Relaxed crystal structures

LaY2N3 (P4/nmm), relaxed in r2SCAN:
{"group": "P4/nmm", "origin": 2, "cell": {"a": 3.549, "c": 15.342}, "sites": [["La", "2c", 0.25, 0.25, 0.0972], ["N", "2c", 0.25, 0.25, 0.2635], ["Y", "2c", 0.25, 0.25, 0.4212], ["N", "2c", 0.25, 0.25, 0.5787], ["Y", "2c", 0.25, 0.25, 0.7359], ["N", "2c", 0.25, 0.25, 0.8917]]}

LaY3N4 (P4/nmm), relaxed in r2SCAN:
{"group": "P4/nmm", "origin": 2, "cell": {"a": 3.525, "c": 20.273}, "sites": [["La", "2c", 0.25, 0.25, 0.0744], ["N", "2c", 0.25, 0.25, 0.2007], ["Y", "2c", 0.25, 0.25, 0.3206], ["N", "2c", 0.25, 0.25, 0.4402], ["Y", "2c", 0.25, 0.25, 0.5598], ["N", "2c", 0.25, 0.25, 0.6793], ["Y", "2c", 0.25, 0.25, 0.7987], ["N", "2c", 0.25, 0.25, 0.9164]]}

LaY3N4 (P4/nmm), relaxed in PBEsol:
{"group": "P4/nmm", "origin": 2, "cell": {"a": 3.491, "c": 20.119}, "sites": [["La", "2c", 0.25, 0.25, 0.074], ["N", "2c", 0.25, 0.25, 0.2001], ["Y", "2c", 0.25, 0.25, 0.3204], ["N", "2c", 0.25, 0.25, 0.4401], ["Y", "2c", 0.25, 0.25, 0.5599], ["N", "2c", 0.25, 0.25, 0.6795], ["Y", "2c", 0.25, 0.25, 0.7989], ["N", "2c", 0.25, 0.25, 0.916]]}

Y9AcN10 (P4/nmm), relaxed in r2SCAN:
{"group": "P4/nmm", "origin": 2, "cell": {"a": 3.496, "c": 50.263}, "sites": [["Ac", "2c", 0.25, 0.25, 0.0344], ["N", "2c", 0.25, 0.25, 0.088], ["Y", "2c", 0.25, 0.25, 0.1366], ["N", "2c", 0.25, 0.25, 0.185], ["Y", "2c", 0.25, 0.25, 0.2335], ["N", "2c", 0.25, 0.25, 0.2819], ["Y", "2c", 0.25, 0.25, 0.3304], ["N", "2c", 0.25, 0.25, 0.3789], ["Y", "2c", 0.25, 0.25, 0.4273], ["N", "2c", 0.25, 0.25, 0.4758], ["Y", "2c", 0.25, 0.25, 0.5242], ["N", "2c", 0.25, 0.25, 0.5727], ["Y", "2c", 0.25, 0.25, 0.6211], ["N", "2c", 0.25, 0.25, 0.6696], ["Y", "2c", 0.25, 0.25, 0.718], ["N", "2c", 0.25, 0.25, 0.7665], ["Y", "2c", 0.25, 0.25, 0.8149], ["N", "2c", 0.25, 0.25, 0.8632], ["Y", "2c", 0.25, 0.25, 0.9115], ["N", "2c", 0.25, 0.25, 0.9579]]}

NaLa2Y11N13 (P4/mmm), relaxed in r2SCAN:
{"group": "P4/mmm", "cell": {"a": 3.49, "c": 36.072}, "sites": [["Na", "1a", 0, 0, 0], ["La", "2h", 0.5, 0.5, 0.0899], ["N", "2g", 0, 0, 0.0976], ["Y", "2g", 0, 0, 0.1621], ["N", "2h", 0.5, 0.5, 0.162], ["Y", "2h", 0.5, 0.5, 0.2295], ["N", "2g", 0, 0, 0.23], ["Y", "2g", 0, 0, 0.2971], ["N", "2h", 0.5, 0.5, 0.2973], ["Y", "2h", 0.5, 0.5, 0.3647], ["N", "2g", 0, 0, 0.3649], ["Y", "2g", 0, 0, 0.4324], ["N", "2h", 0.5, 0.5, 0.4325], ["Y", "1d", 0.5, 0.5, 0.5], ["N", "1b", 0, 0, 0.5]]}

NaLa4Y22N26 (P4/mmm), no spin, relaxed in r2SCAN:
{"group": "P4/mmm", "cell": {"a": 4.935, "c": 35.713}, "sites": [["Na", "1a", 0, 0, 0], ["La", "4i", 0, 0.5, 0.086], ["N", "2g", 0, 0, 0.0927], ["N", "2h", 0.5, 0.5, 0.0945], ["Y", "2g", 0, 0, 0.1588], ["Y", "2h", 0.5, 0.5, 0.1589], ["N", "4i", 0, 0.5, 0.1585], ["Y", "4i", 0, 0.5, 0.2269], ["N", "2g", 0, 0, 0.227], ["N", "2h", 0.5, 0.5, 0.2275], ["Y", "2g", 0, 0, 0.2952], ["Y", "2h", 0.5, 0.5, 0.2951], ["N", "4i", 0, 0.5, 0.2952], ["Y", "4i", 0, 0.5, 0.3634], ["N", "2g", 0, 0, 0.3635], ["N", "2h", 0.5, 0.5, 0.3636], ["Y", "2g", 0, 0, 0.4317], ["Y", "2h", 0.5, 0.5, 0.4317], ["N", "4i", 0, 0.5, 0.4317], ["Y", "2e", 0, 0.5, 0.5], ["N", "1b", 0, 0, 0.5], ["N", "1d", 0.5, 0.5, 0.5]]}

LaY10AcN12 (P4mm), relaxed in r2SCAN:
{"group": "P4mm", "cell": {"a": 3.511, "c": 30.352}, "sites": [["La", "1a", 0, 0, 0.0551], ["N", "1b", 0.5, 0.5, 0.0607], ["N", "1a", 0, 0, 0.1382], ["Y", "1b", 0.5, 0.5, 0.1395], ["Y", "1a", 0, 0, 0.2194], ["N", "1b", 0.5, 0.5, 0.2186], ["N", "1a", 0, 0, 0.2986], ["Y", "1b", 0.5, 0.5, 0.2995], ["Y", "1a", 0, 0, 0.3796], ["N", "1b", 0.5, 0.5, 0.3787], ["N", "1a", 0, 0, 0.4588], ["Y", "1b", 0.5, 0.5, 0.4597], ["Y", "1a", 0, 0, 0.5398], ["N", "1b", 0.5, 0.5, 0.5389], ["N", "1a", 0, 0, 0.619], ["Y", "1b", 0.5, 0.5, 0.6199], ["Y", "1a", 0, 0, 0.6999], ["N", "1b", 0.5, 0.5, 0.6991], ["N", "1a", 0, 0, 0.779], ["Y", "1b", 0.5, 0.5, 0.78], ["Y", "1a", 0, 0, 0.8595], ["N", "1b", 0.5, 0.5, 0.8592], ["N", "1a", 0, 0, 0.9367], ["Ac", "1b", 0.5, 0.5, 0.9495]]}

La2Y7HgN9 (P4/mmm), relaxed in r2SCAN:
{"group": "P4/mmm", "cell": {"a": 3.484, "c": 25.852}, "sites": [["Hg", "1a", 0, 0, 0], ["La", "2h", 0.5, 0.5, 0.1135], ["N", "2g", 0, 0, 0.1273], ["Y", "2g", 0, 0, 0.2163], ["N", "2h", 0.5, 0.5, 0.2171], ["Y", "2h", 0.5, 0.5, 0.3107], ["N", "2g", 0, 0, 0.312], ["Y", "2g", 0, 0, 0.4054], ["N", "2h", 0.5, 0.5, 0.4058], ["Y", "1d", 0.5, 0.5, 0.5], ["N", "1b", 0, 0, 0.5]]}

La2Y8HgN10 (I4/mmm), relaxed in r2SCAN:
{"group": "I4/mmm", "cell": {"a": 3.482, "c": 56.579}, "sites": [["Hg", "2a", 0, 0, 0], ["N", "4e", 0, 0, 0.0581], ["Y", "4e", 0, 0, 0.0987], ["N", "4e", 0, 0, 0.1425], ["Y", "4e", 0, 0, 0.1851], ["N", "4e", 0, 0, 0.2285], ["Y", "4e", 0, 0, 0.2716], ["N", "4e", 0, 0, 0.3146], ["Y", "4e", 0, 0, 0.3582], ["N", "4e", 0, 0, 0.4009], ["La", "4e", 0, 0, 0.4483]]}

LaY5HgN6 (P4/nmm), relaxed in r2SCAN:
{"group": "P4/nmm", "origin": 2, "cell": {"a": 3.481, "c": 35.349}, "sites": [["Hg", "2c", 0.25, 0.25, 0.0312], ["N", "2c", 0.25, 0.25, 0.1239], ["Y", "2c", 0.25, 0.25, 0.189], ["N", "2c", 0.25, 0.25, 0.2589], ["Y", "2c", 0.25, 0.25, 0.3271], ["N", "2c", 0.25, 0.25, 0.3966], ["Y", "2c", 0.25, 0.25, 0.4654], ["N", "2c", 0.25, 0.25, 0.5345], ["Y", "2c", 0.25, 0.25, 0.6038], ["N", "2c", 0.25, 0.25, 0.6724], ["Y", "2c", 0.25, 0.25, 0.7422], ["N", "2c", 0.25, 0.25, 0.8106], ["La", "2c", 0.25, 0.25, 0.8862]]}

La4Y26HgN30 (P4/mmm), relaxed in r2SCAN:
{"group": "P4/mmm", "cell": {"a": 4.925, "c": 40.417}, "sites": [["Hg", "1a", 0, 0, 0], ["La", "4i", 0, 0.5, 0.0731], ["N", "2g", 0, 0, 0.0808], ["N", "2h", 0.5, 0.5, 0.0803], ["Y", "2g", 0, 0, 0.1379], ["Y", "2h", 0.5, 0.5, 0.1378], ["N", "4i", 0, 0.5, 0.1376], ["Y", "4i", 0, 0.5, 0.198], ["N", "2g", 0, 0, 0.1985], ["N", "2h", 0.5, 0.5, 0.1984], ["Y", "2g", 0, 0, 0.2584], ["Y", "2h", 0.5, 0.5, 0.2584], ["N", "4i", 0, 0.5, 0.2586], ["Y", "4i", 0, 0.5, 0.3188], ["N", "2g", 0, 0, 0.319], ["N", "2h", 0.5, 0.5, 0.3189], ["Y", "2g", 0, 0, 0.3792], ["Y", "2h", 0.5, 0.5, 0.3792], ["N", "4i", 0, 0.5, 0.3793], ["Y", "4i", 0, 0.5, 0.4396], ["N", "2g", 0, 0, 0.4397], ["N", "2h", 0.5, 0.5, 0.4396], ["Y", "1b", 0, 0, 0.5], ["Y", "1d", 0.5, 0.5, 0.5], ["N", "2e", 0, 0.5, 0.5]]}

La4Y26HgN30 (I4/mmm), relaxed in r2SCAN:
{"group": "I4/mmm", "cell": {"a": 3.484, "c": 156.019}, "sites": [["Hg", "2a", 0, 0, 0], ["N", "4e", 0, 0, 0.0211], ["Y", "4e", 0, 0, 0.0358], ["N", "4e", 0, 0, 0.0517], ["Y", "4e", 0, 0, 0.0671], ["N", "4e", 0, 0, 0.0829], ["Y", "4e", 0, 0, 0.0984], ["N", "4e", 0, 0, 0.1142], ["Y", "4e", 0, 0, 0.1297], ["N", "4e", 0, 0, 0.1454], ["Y", "4e", 0, 0, 0.161], ["N", "4e", 0, 0, 0.1767], ["Y", "4e", 0, 0, 0.1923], ["N", "4e", 0, 0, 0.2079], ["Y", "4e", 0, 0, 0.2235], ["N", "4e", 0, 0, 0.2388], ["La", "4e", 0, 0, 0.2598], ["N", "4e", 0, 0, 0.2764], ["Y", "4e", 0, 0, 0.2921], ["N", "4e", 0, 0, 0.3077], ["Y", "4e", 0, 0, 0.3234], ["N", "4e", 0, 0, 0.339], ["Y", "4e", 0, 0, 0.3547], ["N", "4e", 0, 0, 0.3702], ["Y", "4e", 0, 0, 0.386], ["N", "4e", 0, 0, 0.4015], ["Y", "4e", 0, 0, 0.4173], ["N", "4e", 0, 0, 0.4327], ["Y", "4e", 0, 0, 0.4486], ["N", "4e", 0, 0, 0.464], ["La", "4e", 0, 0, 0.4813]]}

La4Y26HgN30 (Pmmm), relaxed in r2SCAN:
{"group": "Pmmm", "cell": {"a": 3.48, "b": 6.961, "c": 40.356}, "sites": [["Hg", "1a", 0, 0, 0], ["La", "4v", 0.5, 0.2491, 0.0718], ["N", "2q", 0, 0, 0.0803], ["N", "2r", 0, 0.5, 0.079], ["Y", "2q", 0, 0, 0.1371], ["Y", "2r", 0, 0.5, 0.1368], ["N", "4v", 0.5, 0.2506, 0.137], ["Y", "4v", 0.5, 0.2501, 0.1973], ["N", "2q", 0, 0, 0.198], ["N", "2r", 0, 0.5, 0.1979], ["Y", "2q", 0, 0, 0.2578], ["Y", "2r", 0, 0.5, 0.2578], ["N", "4v", 0.5, 0.2501, 0.2582], ["Y", "4v", 0.5, 0.25, 0.3184], ["N", "2q", 0, 0, 0.3187], ["N", "2r", 0, 0.5, 0.3187], ["Y", "2q", 0, 0, 0.3789], ["Y", "2r", 0, 0.5, 0.3789], ["N", "4v", 0.5, 0.25, 0.3791], ["Y", "4v", 0.5, 0.25, 0.4395], ["N", "2q", 0, 0, 0.4395], ["N", "2r", 0, 0.5, 0.4395], ["Y", "1c", 0, 0, 0.5], ["Y", "1g", 0, 0.5, 0.5], ["N", "2p", 0.5, 0.25, 0.5]]}
